Relaxed structures from a DFT study of In on Al's site at the threading edge (a-type) dislocation in AlN (P63mc)

They can include metastable forms and reference structures, such as a clean host or a free molecule. Learned potentials proposed many of the starting structures, and made any amorphous part.

The defect in the perfect supercell (Al335InN336, charge +2, net moment 1.8 μB), relaxed in r2SCAN:
672
Lattice="17.088 -18.8346 0 20.1949 18.8346 0 0 0 9.9566" pbc="T T T"
N 15.536 -14.344 1.889
N 18.64 -14.344 1.889
N 21.752 -14.348 1.882
N 10.871 -11.658 1.883
N 13.975 -11.652 1.884
N 17.088 -11.653 1.882
N 20.201 -11.652 1.884
N 23.305 -11.657 1.883
N 9.319 -8.968 1.883
N 12.424 -8.964 1.883
N 15.533 -8.964 1.883
N 18.643 -8.964 1.883
N 21.752 -8.964 1.883
N 24.857 -8.967 1.883
N 7.767 -6.279 1.883
N 10.873 -6.276 1.883
N 13.98 -6.275 1.883
N 17.088 -6.275 1.883
N 20.196 -6.275 1.883
N 23.303 -6.276 1.883
N 26.409 -6.278 1.883
N 29.515 -6.28 1.883
N 6.216 -3.59 1.883
N 9.322 -3.587 1.883
N 12.428 -3.586 1.883
N 15.535 -3.586 1.883
N 18.642 -3.586 1.883
N 21.748 -3.586 1.883
N 24.855 -3.586 1.883
N 27.96 -3.588 1.883
N 31.066 -3.591 1.883
N 1.559 -0.899 1.889
N 4.666 -0.9 1.882
N 7.771 -0.897 1.883
N 10.877 -0.896 1.883
N 13.983 -0.896 1.884
N 17.089 -0.896 1.884
N 20.195 -0.896 1.884
N 23.3 -0.896 1.883
N 26.406 -0.897 1.883
N 29.511 -0.898 1.883
N 32.617 -0.9 1.882
N 35.724 -0.899 1.889
N 3.111 1.79 1.889
N 6.223 1.796 1.885
N 9.327 1.795 1.884
N 12.431 1.795 1.884
N 15.536 1.794 1.884
N 18.642 1.794 1.884
N 21.747 1.794 1.884
N 24.852 1.794 1.883
N 27.956 1.794 1.883
N 31.06 1.795 1.884
N 34.172 1.79 1.889
N 7.771 4.487 1.883
N 10.877 4.485 1.884
N 13.983 4.484 1.884
N 17.088 4.484 1.884
N 20.194 4.484 1.884
N 23.3 4.484 1.883
N 26.406 4.485 1.883
N 29.512 4.486 1.883
N 32.619 4.486 1.882
N 9.323 7.176 1.883
N 12.429 7.174 1.884
N 15.535 7.174 1.884
N 18.641 7.173 1.884
N 21.748 7.174 1.883
N 24.854 7.174 1.883
N 27.96 7.175 1.883
N 10.875 9.865 1.883
N 13.981 9.863 1.883
N 17.088 9.863 1.883
N 20.195 9.863 1.883
N 23.301 9.863 1.883
N 26.408 9.864 1.883
N 15.532 12.551 1.883
N 18.641 12.552 1.883
N 21.748 12.552 1.883
N 24.857 12.551 1.883
N 17.085 15.238 1.884
N 20.195 15.243 1.883
N 23.305 15.238 1.885
N 17.088 -17.041 2.098
Al 13.977 -15.245 2.47
Al 17.088 -15.215 2.524
Al 20.199 -15.245 2.469
Al 12.424 -12.553 2.472
Al 21.753 -12.552 2.472
Al 15.531 -12.542 2.472
Al 18.645 -12.542 2.472
Al 10.873 -9.863 2.472
Al 13.978 -9.857 2.472
Al 17.088 -9.857 2.472
Al 20.198 -9.857 2.473
Al 23.304 -9.863 2.472
Al 26.41 -9.865 2.472
Al 9.321 -7.175 2.472
Al 12.427 -7.171 2.472
Al 15.535 -7.17 2.472
Al 18.642 -7.17 2.472
Al 21.75 -7.17 2.472
Al 24.856 -7.174 2.472
Al 27.961 -7.176 2.472
Al 4.665 -4.491 2.473
Al 7.77 -4.486 2.472
Al 10.876 -4.483 2.472
Al 13.982 -4.482 2.472
Al 17.089 -4.482 2.472
Al 20.195 -4.482 2.472
Al 23.302 -4.482 2.472
Al 26.407 -4.484 2.472
Al 29.513 -4.487 2.471
Al 3.117 -1.804 2.472
Al 6.22 -1.797 2.472
Al 9.325 -1.794 2.472
Al 12.43 -1.793 2.472
Al 15.536 -1.792 2.472
Al 18.642 -1.792 2.472
Al 21.748 -1.793 2.472
Al 24.854 -1.793 2.472
Al 27.958 -1.795 2.471
Al 31.062 -1.798 2.471
Al 34.166 -1.804 2.471
Al 1.582 0.881 2.525
Al 4.674 0.893 2.472
Al 7.776 0.896 2.473
Al 10.879 0.897 2.472
Al 13.983 0.898 2.472
Al 17.089 0.898 2.472
Al 20.195 0.897 2.472
Al 23.3 0.897 2.472
Al 26.404 0.897 2.472
Al 29.507 0.896 2.472
Al 32.609 0.893 2.472
Al 35.702 0.88 2.525
Al 6.22 3.59 2.473
Al 9.325 3.588 2.472
Al 12.43 3.588 2.472
Al 15.536 3.588 2.472
Al 18.642 3.588 2.472
Al 21.748 3.588 2.472
Al 24.853 3.588 2.472
Al 27.959 3.588 2.472
Al 31.064 3.589 2.472
Al 7.77 6.28 2.472
Al 10.876 6.278 2.472
Al 13.982 6.278 2.472
Al 17.088 6.277 2.472
Al 20.195 6.277 2.472
Al 23.301 6.278 2.472
Al 26.407 6.278 2.472
Al 29.513 6.279 2.472
Al 12.427 8.968 2.472
Al 15.534 8.967 2.472
Al 18.641 8.967 2.472
Al 21.748 8.967 2.472
Al 24.855 8.967 2.472
Al 27.962 8.968 2.472
Al 13.979 11.656 2.472
Al 17.087 11.656 2.472
Al 20.195 11.655 2.472
Al 23.303 11.656 2.472
Al 26.411 11.656 2.472
Al 15.529 14.343 2.473
Al 18.64 14.344 2.472
Al 21.749 14.344 2.472
Al 20.195 17.036 2.47
N 13.976 -15.245 4.37
N 17.088 -15.228 4.418
N 20.2 -15.244 4.369
N 12.425 -12.554 4.372
N 21.751 -12.553 4.372
N 15.532 -12.545 4.371
N 18.645 -12.545 4.371
N 10.873 -9.864 4.372
N 13.979 -9.859 4.372
N 17.088 -9.86 4.372
N 20.197 -9.858 4.372
N 23.303 -9.863 4.372
N 26.409 -9.865 4.372
N 9.322 -7.175 4.372
N 12.427 -7.171 4.372
N 15.535 -7.171 4.372
N 18.642 -7.171 4.372
N 21.749 -7.171 4.372
N 24.855 -7.174 4.372
N 27.961 -7.176 4.372
N 4.665 -4.49 4.372
N 7.77 -4.486 4.372
N 10.876 -4.483 4.372
N 13.982 -4.482 4.372
N 17.088 -4.482 4.372
N 20.195 -4.482 4.372
N 23.301 -4.483 4.372
N 26.407 -4.485 4.372
N 29.512 -4.487 4.372
N 3.115 -1.802 4.371
N 6.219 -1.796 4.373
N 9.324 -1.794 4.372
N 12.43 -1.793 4.373
N 15.536 -1.792 4.373
N 18.641 -1.792 4.373
N 21.747 -1.793 4.373
N 24.853 -1.793 4.372
N 27.958 -1.795 4.372
N 31.064 -1.797 4.372
N 34.168 -1.802 4.371
N 1.57 0.887 4.419
N 4.671 0.894 4.371
N 7.774 0.896 4.372
N 10.878 0.897 4.372
N 13.983 0.897 4.373
N 17.089 0.897 4.373
N 20.194 0.897 4.373
N 23.3 0.897 4.372
N 26.404 0.896 4.372
N 29.508 0.895 4.372
N 32.612 0.894 4.371
N 35.713 0.887 4.418
N 6.218 3.589 4.373
N 9.324 3.588 4.372
N 12.429 3.588 4.373
N 15.535 3.587 4.373
N 18.641 3.587 4.373
N 21.747 3.587 4.373
N 24.853 3.587 4.372
N 27.959 3.588 4.372
N 31.065 3.588 4.372
N 7.769 6.279 4.372
N 10.875 6.278 4.373
N 13.981 6.278 4.373
N 17.088 6.277 4.373
N 20.194 6.277 4.373
N 23.301 6.277 4.373
N 26.407 6.278 4.372
N 29.514 6.279 4.372
N 12.427 8.967 4.372
N 15.534 8.967 4.373
N 18.641 8.967 4.373
N 21.748 8.967 4.372
N 24.855 8.967 4.372
N 27.962 8.968 4.372
N 13.979 11.656 4.372
N 17.087 11.656 4.372
N 20.195 11.656 4.372
N 23.302 11.656 4.372
N 26.411 11.657 4.372
N 15.53 14.344 4.372
N 18.64 14.346 4.372
N 21.749 14.346 4.373
N 20.195 17.035 4.37
Al 17.088 -17.041 4.969
Al 15.519 -14.334 4.965
Al 18.658 -14.334 4.964
Al 21.756 -14.346 4.961
Al 10.871 -11.657 4.961
Al 13.976 -11.65 4.96
Al 17.088 -11.652 4.962
Al 20.201 -11.65 4.96
Al 23.306 -11.656 4.961
Al 9.32 -8.968 4.961
Al 12.425 -8.964 4.96
Al 15.534 -8.963 4.961
Al 18.643 -8.963 4.961
Al 21.752 -8.964 4.961
Al 24.857 -8.967 4.961
Al 7.768 -6.28 4.961
Al 10.874 -6.276 4.961
Al 13.981 -6.275 4.961
Al 17.088 -6.275 4.961
Al 20.196 -6.275 4.961
Al 23.303 -6.276 4.961
Al 26.409 -6.278 4.961
Al 29.514 -6.28 4.961
Al 6.217 -3.591 4.961
Al 9.323 -3.588 4.961
Al 12.429 -3.586 4.961
Al 15.535 -3.586 4.961
Al 18.642 -3.586 4.961
Al 21.748 -3.586 4.961
Al 24.855 -3.587 4.961
Al 27.96 -3.589 4.96
Al 31.065 -3.591 4.961
Al 1.559 -0.919 4.965
Al 4.667 -0.901 4.962
Al 7.772 -0.898 4.961
Al 10.877 -0.897 4.961
Al 13.983 -0.896 4.961
Al 17.089 -0.896 4.961
Al 20.195 -0.896 4.961
Al 23.301 -0.896 4.961
Al 26.406 -0.897 4.961
Al 29.511 -0.899 4.961
Al 32.616 -0.901 4.961
Al 35.723 -0.919 4.965
Al 3.129 1.8 4.965
Al 6.225 1.794 4.96
Al 9.327 1.794 4.961
Al 12.431 1.794 4.961
Al 15.536 1.794 4.961
Al 18.642 1.794 4.962
Al 21.747 1.794 4.961
Al 24.853 1.794 4.961
Al 27.956 1.794 4.961
Al 31.059 1.794 4.96
Al 34.154 1.799 4.965
Al 7.772 4.486 4.961
Al 10.877 4.485 4.961
Al 13.983 4.484 4.961
Al 17.089 4.484 4.961
Al 20.195 4.484 4.961
Al 23.301 4.484 4.961
Al 26.406 4.484 4.961
Al 29.511 4.486 4.961
Al 32.616 4.488 4.961
Al 9.323 7.176 4.961
Al 12.429 7.174 4.961
Al 15.535 7.174 4.961
Al 18.642 7.174 4.961
Al 21.748 7.174 4.961
Al 24.854 7.174 4.961
Al 27.961 7.175 4.961
Al 10.874 9.865 4.961
Al 13.981 9.863 4.961
Al 17.088 9.863 4.961
Al 20.195 9.863 4.961
Al 23.302 9.863 4.961
Al 26.409 9.864 4.961
Al 15.532 12.551 4.961
Al 18.641 12.551 4.961
Al 21.749 12.551 4.961
Al 24.857 12.551 4.961
Al 17.083 15.237 4.96
Al 20.195 15.238 4.962
Al 23.306 15.237 4.96
N 17.088 -17.041 6.893
N 15.515 -14.333 6.856
N 18.661 -14.333 6.855
N 21.756 -14.345 6.863
N 10.87 -11.656 6.861
N 17.088 -11.654 6.863
N 23.306 -11.656 6.861
N 13.974 -11.65 6.859
N 20.202 -11.649 6.859
N 9.319 -8.968 6.861
N 12.424 -8.963 6.86
N 15.533 -8.964 6.861
N 18.643 -8.964 6.861
N 21.753 -8.963 6.861
N 24.857 -8.967 6.861
N 7.768 -6.279 6.861
N 10.873 -6.276 6.861
N 13.98 -6.275 6.861
N 17.088 -6.275 6.861
N 20.196 -6.275 6.861
N 23.303 -6.275 6.861
N 26.409 -6.278 6.861
N 29.514 -6.28 6.861
N 6.216 -3.59 6.861
N 9.322 -3.587 6.861
N 12.428 -3.586 6.862
N 15.535 -3.586 6.862
N 18.642 -3.585 6.862
N 21.748 -3.586 6.862
N 24.855 -3.586 6.861
N 27.96 -3.588 6.861
N 31.066 -3.591 6.861
N 1.558 -0.922 6.856
N 4.665 -0.899 6.863
N 7.771 -0.897 6.861
N 10.877 -0.896 6.862
N 13.983 -0.896 6.862
N 17.089 -0.896 6.862
N 20.195 -0.896 6.862
N 23.3 -0.896 6.862
N 26.406 -0.897 6.861
N 29.511 -0.898 6.861
N 32.618 -0.9 6.863
N 35.725 -0.922 6.856
N 3.131 1.803 6.855
N 6.226 1.796 6.86
N 9.328 1.795 6.861
N 12.431 1.795 6.862
N 15.536 1.794 6.862
N 18.642 1.794 6.862
N 21.747 1.794 6.862
N 24.852 1.794 6.861
N 27.955 1.795 6.86
N 31.057 1.795 6.859
N 34.152 1.802 6.856
N 7.773 4.487 6.861
N 10.877 4.485 6.862
N 13.983 4.484 6.862
N 17.088 4.484 6.862
N 20.194 4.484 6.862
N 23.3 4.484 6.862
N 26.405 4.485 6.861
N 29.51 4.486 6.861
N 32.615 4.489 6.863
N 9.323 7.176 6.861
N 12.429 7.174 6.862
N 15.535 7.174 6.862
N 18.641 7.173 6.862
N 21.748 7.173 6.862
N 24.854 7.174 6.861
N 27.96 7.175 6.861
N 10.875 9.865 6.861
N 13.98 9.863 6.861
N 17.087 9.862 6.861
N 20.195 9.862 6.861
N 23.301 9.863 6.861
N 26.408 9.863 6.861
N 15.532 12.55 6.86
N 18.64 12.55 6.861
N 21.749 12.55 6.861
N 24.857 12.55 6.861
N 17.083 15.235 6.859
N 20.195 15.238 6.863
N 23.306 15.236 6.86
Al 17.088 -15.207 7.413
Al 12.423 -12.55 7.449
Al 21.753 -12.55 7.45
Al 10.872 -9.863 7.45
Al 13.978 -9.856 7.449
Al 17.088 -9.857 7.45
Al 20.199 -9.856 7.45
Al 9.321 -7.174 7.45
Al 12.427 -7.171 7.45
Al 15.535 -7.17 7.45
Al 18.642 -7.17 7.45
Al 21.75 -7.17 7.45
Al 24.856 -7.173 7.45
Al 27.961 -7.176 7.45
Al 4.666 -4.492 7.45
Al 23.302 -4.482 7.45
Al 26.407 -4.484 7.45
Al 29.512 -4.487 7.45
Al 24.853 -1.793 7.45
Al 27.958 -1.795 7.45
Al 31.062 -1.798 7.45
Al 1.589 0.877 7.413
Al 7.778 0.896 7.45
Al 26.404 0.897 7.45
Al 29.506 0.896 7.449
Al 35.695 0.877 7.412
Al 6.222 3.589 7.45
Al 24.853 3.588 7.45
Al 27.958 3.588 7.45
Al 31.062 3.589 7.449
Al 26.407 6.278 7.45
Al 29.513 6.28 7.449
Al 24.855 8.967 7.45
Al 27.962 8.968 7.45
Al 13.979 11.655 7.45
Al 17.086 11.655 7.45
Al 20.195 11.655 7.45
Al 23.303 11.655 7.45
Al 26.411 11.656 7.45
Al 15.529 14.342 7.449
Al 18.639 14.342 7.45
Al 21.751 14.343 7.45
Al 13.972 -15.242 7.452
Al 20.204 -15.242 7.452
Al 15.527 -12.539 7.452
Al 18.649 -12.539 7.451
Al 23.304 -9.862 7.45
Al 26.41 -9.865 7.45
Al 7.771 -4.486 7.45
Al 10.876 -4.483 7.45
Al 13.982 -4.482 7.45
Al 17.089 -4.482 7.45
Al 20.195 -4.482 7.45
Al 3.118 -1.809 7.452
Al 6.221 -1.798 7.45
Al 9.325 -1.794 7.45
Al 12.43 -1.793 7.45
Al 15.536 -1.792 7.45
Al 18.642 -1.792 7.45
Al 21.748 -1.793 7.45
Al 34.165 -1.809 7.451
Al 4.679 0.895 7.452
Al 10.879 0.897 7.45
Al 13.984 0.897 7.45
Al 17.089 0.897 7.451
Al 20.194 0.897 7.45
Al 23.3 0.897 7.45
Al 32.604 0.895 7.452
Al 9.325 3.588 7.45
Al 12.43 3.588 7.45
Al 15.536 3.588 7.45
Al 18.642 3.588 7.451
Al 21.747 3.588 7.45
Al 7.771 6.28 7.45
Al 10.876 6.278 7.45
Al 13.982 6.278 7.45
Al 17.088 6.277 7.45
Al 20.195 6.277 7.45
Al 23.301 6.277 7.45
Al 12.427 8.968 7.45
Al 15.534 8.967 7.45
Al 18.641 8.967 7.45
Al 21.748 8.967 7.45
Al 20.195 17.03 7.452
N 17.088 -15.051 9.29
N 17.088 -9.851 9.35
N 13.975 -9.85 9.349
N 20.202 -9.849 9.35
N 12.426 -7.169 9.35
N 4.67 -4.498 9.35
N 29.51 -4.489 9.35
N 27.956 -1.796 9.35
N 31.056 -1.801 9.349
N 1.723 0.799 9.289
N 35.559 0.798 9.289
N 29.498 0.895 9.349
N 29.513 6.279 9.35
N 15.524 14.336 9.349
N 13.979 -15.246 9.358
N 20.197 -15.246 9.358
N 12.423 -12.551 9.35
N 21.753 -12.551 9.351
N 15.518 -12.516 9.351
N 18.658 -12.515 9.351
N 10.872 -9.863 9.35
N 23.304 -9.862 9.351
N 26.409 -9.865 9.351
N 9.322 -7.175 9.35
N 15.534 -7.168 9.35
N 18.642 -7.168 9.35
N 21.751 -7.168 9.35
N 24.855 -7.174 9.351
N 27.96 -7.177 9.35
N 7.772 -4.488 9.35
N 10.876 -4.483 9.351
N 13.982 -4.481 9.351
N 17.088 -4.481 9.35
N 20.195 -4.481 9.351
N 23.301 -4.482 9.351
N 26.406 -4.485 9.35
N 3.133 -1.829 9.351
N 6.226 -1.801 9.35
N 9.327 -1.795 9.35
N 12.431 -1.793 9.351
N 15.536 -1.792 9.351
N 18.642 -1.792 9.351
N 21.747 -1.792 9.351
N 24.852 -1.793 9.35
N 34.149 -1.829 9.351
N 4.704 0.891 9.351
N 7.784 0.895 9.35
N 10.881 0.897 9.351
N 13.984 0.897 9.351
N 17.089 0.898 9.351
N 20.194 0.897 9.351
N 23.299 0.897 9.351
N 26.401 0.896 9.35
N 32.579 0.891 9.351
N 6.221 3.59 9.351
N 9.325 3.588 9.351
N 12.43 3.588 9.351
N 15.535 3.587 9.351
N 18.641 3.587 9.351
N 21.747 3.587 9.351
N 24.853 3.587 9.351
N 27.958 3.588 9.35
N 31.062 3.589 9.351
N 7.771 6.28 9.351
N 10.876 6.278 9.351
N 13.982 6.277 9.351
N 17.088 6.277 9.351
N 20.195 6.277 9.351
N 23.301 6.277 9.351
N 26.407 6.278 9.35
N 12.427 8.967 9.351
N 15.534 8.966 9.351
N 18.641 8.966 9.351
N 21.748 8.966 9.351
N 24.855 8.967 9.351
N 27.962 8.968 9.35
N 13.977 11.653 9.35
N 17.086 11.655 9.351
N 20.195 11.655 9.35
N 23.303 11.655 9.351
N 26.412 11.654 9.35
N 18.639 14.343 9.351
N 21.75 14.343 9.351
N 20.195 17.038 9.358
In 17.088 -17.041 9.932
Al 15.513 -14.298 9.94
Al 18.663 -14.298 9.94
Al 21.758 -14.344 9.938
Al 10.869 -11.656 9.939
Al 23.308 -11.655 9.939
Al 13.967 -11.637 9.941
Al 17.088 -11.641 9.937
Al 20.21 -11.637 9.941
Al 9.319 -8.968 9.939
Al 12.422 -8.96 9.939
Al 15.533 -8.96 9.939
Al 18.644 -8.96 9.939
Al 21.755 -8.959 9.94
Al 24.858 -8.967 9.939
Al 7.769 -6.281 9.939
Al 10.873 -6.275 9.939
Al 13.981 -6.274 9.939
Al 17.088 -6.274 9.939
Al 20.196 -6.274 9.939
Al 23.304 -6.274 9.939
Al 26.408 -6.278 9.939
Al 29.514 -6.282 9.939
Al 6.22 -3.594 9.939
Al 9.324 -3.588 9.939
Al 12.429 -3.586 9.939
Al 15.535 -3.585 9.939
Al 18.642 -3.585 9.939
Al 21.748 -3.586 9.939
Al 24.854 -3.587 9.939
Al 27.959 -3.589 9.939
Al 31.063 -3.594 9.939
Al 1.588 -0.941 9.94
Al 4.676 -0.906 9.937
Al 7.776 -0.898 9.939
Al 10.879 -0.897 9.939
Al 13.983 -0.896 9.939
Al 17.089 -0.896 9.94
Al 20.195 -0.896 9.939
Al 23.3 -0.896 9.939
Al 26.405 -0.897 9.939
Al 29.507 -0.899 9.939
Al 32.607 -0.906 9.937
Al 35.695 -0.942 9.94
Al 3.163 1.786 9.94
Al 6.241 1.796 9.941
Al 9.332 1.795 9.94
Al 12.433 1.794 9.94
Al 15.537 1.794 9.94
Al 18.642 1.794 9.94
Al 21.747 1.794 9.94
Al 24.851 1.794 9.939
Al 27.951 1.794 9.939
Al 31.042 1.795 9.941
Al 34.12 1.786 9.94
Al 7.774 4.488 9.939
Al 10.878 4.485 9.94
Al 13.983 4.484 9.94
Al 17.089 4.484 9.94
Al 20.195 4.484 9.94
Al 23.3 4.484 9.939
Al 26.405 4.485 9.939
Al 29.509 4.487 9.939
Al 32.613 4.49 9.938
Al 9.324 7.176 9.939
Al 12.429 7.174 9.939
Al 15.535 7.173 9.94
Al 18.641 7.173 9.939
Al 21.748 7.173 9.939
Al 24.854 7.174 9.939
Al 27.96 7.175 9.939
Al 10.875 9.865 9.939
Al 13.98 9.862 9.939
Al 17.088 9.862 9.939
Al 20.195 9.861 9.939
Al 23.302 9.862 9.939
Al 26.409 9.862 9.939
Al 15.53 12.546 9.94
Al 18.641 12.548 9.939
Al 21.749 12.548 9.939
Al 24.859 12.546 9.94
Al 17.076 15.223 9.941
Al 20.195 15.235 9.939
Al 23.313 15.223 9.941
